Relaxed surfaces of CsH (Pm-3m)

Miller indices refer to the conventional cell with roughly a = 3.8 Å. A slab's termination, or an adsorbate's site, needn't be the most stable one. Unless it was free, the lattice is the bulk crystal's, which may come from another functional.

A (321) slab (15 Cs and 15 H atoms), relaxed in r2SCAN+rVV10 with the first 10 atoms held:
30
Lattice="6.5184 0 0 2.1728 8.1299 0 0 0 30.4614" pbc="T T F"
Cs 2.173 1.161 13.219
H 5.432 1.161 13.219
Cs 2.173 6.388 14.225
H 5.432 6.388 14.225
H 3.259 3.484 15.231
Cs 6.518 3.484 15.231
H 1.086 0.581 16.237
Cs 4.346 0.581 16.237
Cs 4.346 5.807 17.242
H 7.605 5.807 17.242
Cs 4.765 7.554 8.144
H 7.982 7.504 8.267
Cs 2.227 4.69 9.196
H 5.455 4.767 9.306
Cs 6.372 1.744 10.107
H 3.118 1.687 10.18
H 3.306 6.926 11.218
Cs 6.562 6.939 11.289
H 1.107 4.086 12.208
Cs 4.346 4.066 12.233
Cs 2.172 2.903 18.229
H 5.411 2.882 18.253
H 3.212 0.043 19.244
Cs 6.475 0.029 19.172
H 3.4 5.282 20.282
Cs 6.665 5.224 20.355
H 1.064 2.201 21.155
Cs 4.291 2.279 21.266
H 7.228 7.594 22.195
Cs 3.926 7.544 22.317

A (321) slab (30 Cs and 30 H atoms), relaxed in r2SCAN+rVV10 with the first 24 atoms held:
60
Lattice="6.5184 0 0 -2.1728 16.2598 0 0 0 31.4672" pbc="T T F"
Cs 2.173 1.161 13.219
H 5.432 1.161 13.219
H 1.086 9.291 13.219
Cs 4.346 9.291 13.219
Cs 2.173 6.388 14.225
H 5.432 6.388 14.225
H 1.086 14.518 14.225
Cs 4.346 14.518 14.225
Cs 0 3.484 15.231
H 3.259 3.484 15.231
H -1.086 11.614 15.231
Cs 2.173 11.614 15.231
H 1.086 0.581 16.237
Cs 4.346 0.581 16.237
Cs 0 8.711 16.237
H 3.259 8.711 16.237
H 1.086 5.807 17.242
Cs 4.346 5.807 17.242
Cs 0 13.937 17.242
H 3.259 13.937 17.242
Cs 2.173 2.904 18.248
H 5.432 2.904 18.248
H 1.086 11.033 18.248
Cs 4.346 11.033 18.248
Cs 0.494 15.686 8.118
H 3.677 15.629 8.244
Cs 2.463 4.637 9.22
Cs 4.479 12.829 9.169
H 5.664 4.602 9.337
H 1.195 12.888 9.292
Cs -0.09 1.723 10.109
H 3.161 1.722 10.158
Cs 2.15 9.91 10.215
H -1.107 9.936 10.327
Cs -0.197 6.963 11.12
H 3.066 6.935 11.184
H -1.014 15.043 11.23
Cs 2.232 15.05 11.289
H 1.148 4.042 12.23
Cs -0.006 12.195 12.241
H 3.264 12.182 12.195
Cs 4.388 4.017 12.289
Cs 0.006 0 19.227
Cs 2.13 8.178 19.178
H 5.371 8.153 19.237
H 3.254 0.013 19.272
H -1.159 13.411 20.237
Cs 2.114 13.404 20.178
Cs 0.197 5.232 20.347
H 3.452 5.259 20.284
H 1.107 2.259 21.14
Cs 4.369 2.284 21.253
H 3.357 10.473 21.309
Cs 0.09 10.472 21.358
H 0.854 7.593 22.13
Cs 4.056 7.558 22.247
H 3.151 15.567 22.175
Cs -0.134 15.626 22.299
H 0.668 12.826 23.223
Cs 3.852 12.768 23.349

A (211) slab (10 Cs and 10 H atoms), relaxed in r2SCAN+rVV10 with the first 8 atoms held:
20
Lattice="5.3223 0 0 0 6.5184 0 0 0 30.2076" pbc="T T F"
Cs 2.661 2.173 12.799
H 2.661 5.432 12.799
Cs 0 0 14.336
H 0 3.259 14.336
H 2.661 1.086 15.872
Cs 2.661 4.346 15.872
Cs 0 2.173 17.408
H 0 5.432 17.408
Cs 0 2.477 8.214
H 0 5.668 8.337
H 2.661 3.13 9.706
Cs 2.661 6.393 9.65
H 0 1.16 11.295
Cs 0 4.392 11.346
H 2.661 3.185 18.913
Cs 2.661 6.472 18.862
H 0 1.215 20.501
Cs 0 4.471 20.557
H 2.661 5.196 21.871
Cs 2.661 1.869 21.994

A (221) slab (24 Cs and 24 H atoms), relaxed in r2SCAN+rVV10 with the first 22 atoms held:
48
Lattice="8.4152 0 0 -3.3661 10.0983 0 0 0 31.4336" pbc="T T F"
H 4.208 1.403 12.581
H 2.525 6.452 12.581
Cs 5.049 4.488 13.208
Cs 3.366 9.537 13.208
H -0.842 2.525 13.835
H -2.525 7.574 13.835
Cs 1.683 0.561 14.462
Cs 0 5.61 14.462
H 2.525 3.647 15.09
H 0.842 8.696 15.09
Cs 5.049 1.683 15.717
Cs 3.366 6.732 15.717
H 5.891 4.769 16.344
H 4.208 9.818 16.344
Cs 0 2.805 16.971
Cs -1.683 7.854 16.971
H 2.525 0.842 17.599
H 0.842 5.891 17.599
Cs 3.366 3.927 18.226
Cs 1.683 8.976 18.226
H 5.891 1.964 18.853
H 4.208 7.013 18.853
Cs 0.017 0 8.298
H 0.782 2.812 8.882
H -1.05 8.308 8.891
Cs 1.17 5.952 9.202
Cs 3.408 1.172 9.484
H 2.643 9.327 9.908
H 4.141 4.162 10.187
Cs 6.789 2.442 10.742
Cs 5.055 7.099 10.655
H 0.865 0.306 11.293
H -0.797 5.345 11.467
Cs 0.001 8.405 11.93
Cs 1.729 3.392 11.994
Cs 6.686 5.024 19.44
Cs -0.001 0.01 19.503
H 0.797 3.07 19.967
H -0.865 8.11 20.141
Cs 1.626 5.973 20.692
Cs 3.36 1.316 20.779
H 4.274 4.253 21.247
H 2.406 9.186 21.526
Cs 5.008 7.243 21.95
Cs 7.246 2.463 22.232
H 1.05 0.107 22.543
H -0.782 5.603 22.551
Cs -0.017 8.415 23.136

A (100) slab (8 Cs and 8 H atoms), relaxed in r2SCAN+rVV10 with the first 6 atoms held:
16
Lattice="5.3223 0 0 0 5.3223 0 0 0 31.4336" pbc="T T F"
H 2.661 0 13.835
H 0 2.661 13.835
Cs 0 0 15.717
Cs 2.661 2.661 15.717
H 2.661 0 17.599
H 0 2.661 17.599
Cs 0 0 8.525
H 2.661 0 9.986
H 0 2.661 9.986
Cs 2.661 2.661 11.607
Cs 0 0 12.145
Cs 2.661 2.661 19.288
Cs 0 0 19.827
H 2.661 0 21.448
H 0 2.661 21.448
Cs 2.661 2.661 22.908

A (110) slab (6 Cs and 6 H atoms), relaxed in r2SCAN+rVV10:
12
Lattice="3.7634 0 0 0 5.3223 0 0 0 29.6857" pbc="T T F"
Cs 0 2.661 8.191
H 1.882 0 8.316
Cs 0 0 10.85
H 1.882 2.661 10.79
H 1.882 0 13.537
Cs 0 2.661 13.509
H 1.882 2.661 16.149
Cs 0 0 16.177
Cs 0 2.661 18.836
H 1.882 0 18.895
H 1.882 2.661 21.37
Cs 0 0 21.495

A (210) slab (18 Cs and 18 H atoms), relaxed in r2SCAN+rVV10 with the first 18 atoms held:
36
Lattice="7.5268 0 0 0 8.4152 0 0 0 31.5274" pbc="T T F"
H 1.882 4.208 12.398
H 5.645 4.208 12.398
Cs 0 6.732 13.239
Cs 3.763 6.732 13.239
H 1.882 0.842 14.081
H 5.645 0.842 14.081
Cs 0 3.366 14.922
Cs 3.763 3.366 14.922
H 1.882 5.891 15.764
H 5.645 5.891 15.764
Cs 0 0 16.605
Cs 3.763 0 16.605
H 1.882 2.525 17.447
H 5.645 2.525 17.447
Cs 0 5.049 18.288
Cs 3.763 5.049 18.288
H 1.882 7.574 19.13
H 5.645 7.574 19.13
Cs 0 0.539 8.307
H 1.754 2.688 9.237
H 5.773 2.688 9.237
Cs 3.763 4.961 9.912
Cs 0 4.977 9.973
H 1.769 7.488 10.597
H 5.758 7.488 10.597
Cs 3.763 1.463 11.195
Cs 0 1.706 11.721
Cs 3.763 1.66 19.807
Cs 0 1.903 20.332
H 1.995 4.293 20.931
H 5.532 4.293 20.931
Cs 0 6.821 21.616
Cs 3.763 6.804 21.554
H 2.01 0.678 22.29
H 5.517 0.678 22.29
Cs 3.763 2.827 23.221

A (221) slab (24 Cs and 24 H atoms), relaxed in r2SCAN+rVV10 with the first 22 atoms held:
48
Lattice="8.4152 0 0 -3.3661 10.0983 0 0 0 31.4336" pbc="T T F"
Cs 5.049 1.683 12.581
Cs 3.366 6.732 12.581
H 5.891 4.769 13.208
H 4.208 9.818 13.208
Cs 0 2.805 13.835
Cs -1.683 7.854 13.835
H 2.525 0.842 14.462
H 0.842 5.891 14.462
Cs 3.366 3.927 15.09
Cs 1.683 8.976 15.09
H 5.891 1.964 15.717
H 4.208 7.013 15.717
Cs 0 0 16.344
Cs -1.683 5.049 16.344
H 0.842 3.086 16.971
H -0.842 8.135 16.971
Cs 3.366 1.122 17.599
Cs 1.683 6.171 17.599
H 4.208 4.208 18.226
H 2.525 9.257 18.226
Cs 6.732 2.244 18.853
Cs 5.049 7.293 18.853
H 0.873 0.261 8.48
Cs 1.537 3.072 8.731
Cs -0.212 8.579 8.797
H 2.239 6.29 9.357
H 4.082 1.411 9.54
Cs 3.456 9.555 9.84
Cs 4.96 4.462 10.047
H -0.809 2.687 10.742
H -2.43 7.451 10.745
Cs 1.663 0.56 11.44
Cs 0.04 5.623 11.429
H 2.551 3.646 11.945
H 0.812 8.7 11.954
H 0.871 0.277 19.48
H -0.868 5.33 19.489
Cs 1.643 3.354 20.005
Cs 0.02 8.417 19.994
H 4.113 1.526 20.689
H 2.492 6.289 20.692
Cs 5.138 4.514 21.387
Cs 3.277 9.52 21.593
H -2.399 7.565 21.894
H -0.556 2.686 22.076
Cs 1.895 0.397 22.637
Cs 0.146 5.905 22.702
H 0.81 8.715 22.954

A (111) slab (14 Cs and 14 H atoms), relaxed in r2SCAN+rVV10 with the first 14 atoms held:
28
Lattice="5.3223 0 0 0 9.2184 0 0 0 31.5896" pbc="T T F"
Cs 0 3.073 12.536
Cs 2.661 7.682 12.536
H 2.661 1.536 13.622
H 0 6.146 13.622
Cs 0 0 14.708
Cs 2.661 4.609 14.708
H 0 3.073 15.795
H 2.661 7.682 15.795
Cs 2.661 1.536 16.881
Cs 0 6.146 16.881
H 0 0 17.968
H 2.661 4.609 17.968
Cs 0 3.073 19.054
Cs 2.661 7.682 19.054
Cs 0 0.076 8.307
H 2.661 8.019 9.024
H 0 2.842 9.375
Cs 0 5.879 10.145
Cs 2.661 1.738 10.442
H 0 9.203 11.384
H 2.661 4.641 11.561
H 2.661 1.505 20.028
H 0 6.161 20.206
Cs 2.661 4.407 21.147
Cs 0 0.266 21.445
H 0 3.304 22.215
H 2.661 7.345 22.566
Cs 0 6.069 23.282

A (210) slab (18 Cs and 18 H atoms), relaxed in r2SCAN+rVV10:
36
Lattice="7.5268 0 0 0 8.4152 0 0 0 31.5274" pbc="T T F"
H 1.882 8.096 8.509
Cs 0.048 1.944 9.123
Cs 3.716 1.944 9.123
H 1.882 4.069 10.117
H 5.645 4.192 10.061
Cs 0.055 6.616 10.524
Cs 3.708 6.616 10.524
H 5.645 0.761 11.25
H 1.882 0.949 11.59
Cs 3.767 3.397 12.492
Cs 7.524 3.397 12.492
H 1.882 5.899 13.183
H 5.645 5.904 13.265
Cs 0.001 8.392 14.025
Cs 3.762 8.392 14.025
H 1.882 2.548 14.962
H 5.645 2.513 14.959
Cs 0 5.049 15.764
Cs 3.763 5.049 15.764
H 5.645 7.55 16.565
H 1.882 7.585 16.568
Cs 3.765 1.707 17.503
Cs 7.525 1.707 17.503
H 1.882 4.194 18.262
H 5.645 4.199 18.345
Cs 0.003 6.701 19.035
Cs 3.76 6.701 19.035
H 5.645 0.734 19.937
H 1.882 0.922 20.277
Cs 3.819 3.483 21.004
Cs 7.471 3.483 21.004
H 5.645 6.029 21.41
H 1.882 5.906 21.466
Cs 3.811 8.154 22.404
Cs 7.479 8.154 22.404
H 5.645 2.002 23.018

A (110) slab (8 Cs and 8 H atoms), relaxed in r2SCAN+rVV10 with the first 4 atoms held:
16
Lattice="3.7634 0 0 0 5.3223 0 0 0 35.0079" pbc="T T F"
Cs 0 0 16.173
H 1.882 2.661 16.173
H 1.882 0 18.835
Cs 0 2.661 18.835
Cs 0 2.661 8.191
H 1.882 0 8.316
Cs 0 0 10.85
H 1.882 2.661 10.79
H 1.882 0 13.537
Cs 0 2.661 13.509
Cs 0 0 21.499
H 1.882 2.661 21.471
H 1.882 0 24.218
Cs 0 2.661 24.158
H 1.882 2.661 26.692
Cs 0 0 26.817

A (321) slab (20 Cs and 20 H atoms), relaxed in r2SCAN+rVV10 with the first 12 atoms held:
40
Lattice="6.5184 0 0 2.1728 8.1299 0 0 0 35.4904" pbc="T T F"
H 3.259 3.484 15.231
Cs 6.518 3.484 15.231
H 1.086 0.581 16.237
Cs 4.346 0.581 16.237
Cs 4.346 5.807 17.242
H 7.605 5.807 17.242
Cs 2.173 2.904 18.248
H 5.432 2.904 18.248
Cs 0 0 19.254
H 3.259 0 19.254
H 3.259 5.226 20.26
Cs 6.518 5.226 20.26
Cs 4.771 7.533 8.165
H 7.962 7.497 8.268
Cs 2.219 4.696 9.202
H 5.456 4.76 9.305
H 3.1 1.692 10.15
Cs 6.329 1.749 10.057
H 3.304 6.918 11.226
Cs 6.571 6.926 11.323
H 1.109 4.089 12.203
Cs 4.345 4.065 12.23
Cs 2.123 1.176 13.14
H 5.426 1.172 13.173
H 5.447 6.374 14.244
Cs 2.209 6.385 14.266
H 1.072 2.337 21.246
Cs 4.31 2.325 21.225
H 7.611 7.538 22.317
Cs 4.395 7.535 22.35
Cs 2.174 4.645 23.26
H 5.41 4.622 23.288
Cs 6.466 1.785 24.168
H 3.215 1.792 24.265
H 3.418 7.018 25.341
Cs 6.708 6.961 25.434
H 1.063 3.951 26.186
Cs 4.299 4.015 26.288
H 5.074 1.214 27.222
Cs 1.748 1.178 27.325

A (321) slab (40 Cs and 40 H atoms), relaxed in r2SCAN+rVV10 with the first 28 atoms held:
80
Lattice="6.5184 0 0 -2.1728 16.2598 0 0 0 36.4963" pbc="T T F"
Cs 0 3.484 15.231
H 3.259 3.484 15.231
H -1.086 11.614 15.231
Cs 2.173 11.614 15.231
H 1.086 0.581 16.237
Cs 4.346 0.581 16.237
Cs 0 8.711 16.237
H 3.259 8.711 16.237
H 1.086 5.807 17.242
Cs 4.346 5.807 17.242
Cs 0 13.937 17.242
H 3.259 13.937 17.242
Cs 2.173 2.904 18.248
H 5.432 2.904 18.248
H 1.086 11.033 18.248
Cs 4.346 11.033 18.248
Cs 0 0 19.254
H 3.259 0 19.254
H -1.086 8.13 19.254
Cs 2.173 8.13 19.254
Cs 0 5.226 20.26
H 3.259 5.226 20.26
H -1.086 13.356 20.26
Cs 2.173 13.356 20.26
H 1.086 2.323 21.266
Cs 4.346 2.323 21.266
Cs 0 10.453 21.266
H 3.259 10.453 21.266
Cs 0.5 15.664 8.13
H 3.681 15.614 8.234
Cs 2.435 4.633 9.205
Cs 4.483 12.82 9.164
H 5.633 4.604 9.3
H 1.201 12.88 9.299
Cs -0.121 1.727 10.056
H 3.147 1.721 10.131
Cs 2.145 9.918 10.211
H -1.124 9.947 10.319
Cs -0.264 6.988 11.049
H 3.025 6.949 11.129
H -1.006 15.038 11.225
Cs 2.263 15.036 11.309
H 1.13 4.036 12.191
Cs -0.002 12.201 12.237
H 3.275 12.188 12.201
Cs 4.384 4.007 12.275
Cs 2.132 1.152 13.142
H 5.432 1.161 13.187
H 1.093 9.332 13.19
Cs 4.335 9.315 13.233
Cs 2.111 6.401 14.12
H 5.397 6.389 14.136
H 1.119 14.51 14.257
Cs 4.383 14.512 14.274
Cs -0.038 15.685 22.223
H 3.226 15.687 22.24
H 1.121 7.548 22.36
Cs 4.407 7.536 22.376
Cs 2.184 4.622 23.263
H 5.426 4.605 23.307
H 1.086 12.776 23.309
Cs 4.386 12.785 23.354
Cs 2.134 9.93 24.221
Cs 0.002 1.736 24.259
H 3.244 1.749 24.295
H -1.13 9.901 24.305
Cs 2.083 15.16 25.188
H -1.167 15.159 25.271
Cs 0.264 6.948 25.447
H 3.493 6.988 25.367
H 1.124 3.99 26.178
Cs 4.373 4.019 26.285
Cs 0.121 12.21 26.441
H 3.371 12.216 26.365
H 5.317 1.057 27.197
H 0.885 9.333 27.196
Cs 2.036 1.117 27.333
Cs 4.083 9.304 27.291
H 0.665 14.583 28.263
Cs 3.845 14.533 28.366

A (211) slab (14 Cs and 14 H atoms), relaxed in r2SCAN+rVV10 with the first 8 atoms held:
28
Lattice="5.3223 0 0 0 6.5184 0 0 0 36.3533" pbc="T T F"
H 2.661 1.086 15.872
Cs 2.661 4.346 15.872
Cs 0 2.173 17.408
H 0 5.432 17.408
Cs 2.661 0 18.945
H 2.661 3.259 18.945
H 0 1.086 20.481
Cs 0 4.346 20.481
Cs 0 2.467 8.23
H 0 5.646 8.315
Cs 2.661 6.342 9.588
H 2.661 3.106 9.679
H 0 1.154 11.273
Cs 0 4.412 11.373
Cs 2.661 2.122 12.717
H 2.661 5.422 12.758
Cs 0 0.044 14.374
H 0 3.283 14.355
Cs 2.661 2.129 21.979
H 2.661 5.408 21.998
Cs 0 0.051 23.636
H 0 3.27 23.595
Cs 2.661 4.28 24.98
H 2.661 1.019 25.08
H 0 5.585 26.674
Cs 0 2.349 26.765
H 2.661 3.045 28.039
Cs 2.661 6.224 28.124
